Relaxed structures: P4/mmm TiAlN2(110) [rock salt (100)] on R32 Ni3S2(10-11)

1 cell of TiAlN2(110) on 1 of Ni3S2(10-11), with [001] along [1-10-1]; the film is strained by −2.6% and −4.5% in the plane and +2.4% along its normal. The learned potential PET-MAD placed the film on the substrate, for up to three pairs of terminations. DFT then relaxed up to 6 Å on each side of the interface, with the rest of the substrate held and the rest of the film rigid, and the same atoms of each slab alone.

The interface (6 Al, 12 N, 9 Ni, 6 S and 6 Ti atoms), relaxed in r2SCAN+rVV10:
39
Lattice="4.0214 0 0 0.039 4.0212 0 0 0 38.4" pbc="T T F"
S 1.015 1.051 7.695
Ni 3.016 0.219 7.828
Ni 1.098 3.072 8.687
S 3.122 3.098 9.718
Ni 0.121 1.109 9.785
Ni 3.055 0.044 11.717
S 1.067 1.042 11.762
Ni 1.094 3.034 12.741
S 3.095 3.045 13.709
Ni 0.047 1.047 13.769
Ni 3.044 4.02 15.714
S 1.002 0.946 15.791
Ni 1.057 2.941 16.784
S 3.068 2.917 17.602
Ni 0.01 0.938 17.953
Ti 3.714 2.979 19.936
Al 1.667 0.958 20.006
N 3.667 0.958 19.988
N 1.694 2.966 20.214
Al 1.696 2.964 22.127
N 3.706 2.964 22.139
N 1.677 0.954 22.215
Ti 3.691 0.955 22.196
Ti 3.705 2.964 24.221
Al 1.674 0.954 24.272
N 3.683 0.954 24.31
N 1.694 2.964 24.3
N 1.673 0.953 26.403
Ti 3.685 0.954 26.419
Al 1.694 2.964 26.398
N 3.703 2.964 26.386
Al 1.674 0.953 28.501
N 3.683 0.952 28.517
N 1.692 2.963 28.481
Ti 3.705 2.963 28.47
N 1.671 0.95 30.544
Ti 3.682 0.952 30.517
Al 1.692 2.963 30.531
N 3.702 2.963 30.771

The strained slab of P4/mmm TiAlN2(110) [rock salt (100)] alone (6 Al, 12 N and 6 Ti atoms), relaxed in r2SCAN+rVV10:
24
Lattice="4.0214 0 0 0.039 4.0212 0 0 0 24" pbc="T T F"
N 3.687 0.944 6.575
Al 1.677 0.944 6.781
N 1.696 2.955 6.767
Ti 3.707 2.955 6.808
N 1.677 0.944 8.839
Ti 3.687 0.944 8.821
Al 1.696 2.955 8.818
N 3.707 2.954 8.814
Al 1.677 0.944 10.939
N 3.687 0.944 10.949
N 1.696 2.955 10.934
Ti 3.707 2.955 10.886
N 1.676 0.943 13.05
Al 1.697 2.955 13.044
N 3.706 2.955 13.032
Ti 3.688 0.945 13.065
Al 1.677 0.944 15.148
N 1.695 2.954 15.127
Ti 3.707 2.954 15.116
N 3.686 0.943 15.163
N 1.674 0.94 17.191
Ti 3.685 0.942 17.163
Al 1.694 2.953 17.177
N 3.704 2.953 17.417
